Relaxed crystal structures

Cd3O2S (Cc), relaxed in r2SCAN+rVV10:
{"group": "Cc", "cell": {"a": 6.463, "b": 11.337, "c": 6.412, "beta": 108.68}, "sites": [["Cd", "4a", 0, 0.0804, 0], ["Cd", "4a", 0.0575, 0.2256, 0.5063], ["Cd", "4a", 0.0569, 0.3956, 0.0428], ["O", "4a", 0.4121, 0.2588, 0.6431], ["O", "4a", 0.4103, 0.4187, 0.1385], ["S", "4a", 0.4115, 0.0907, 0.1313]]}
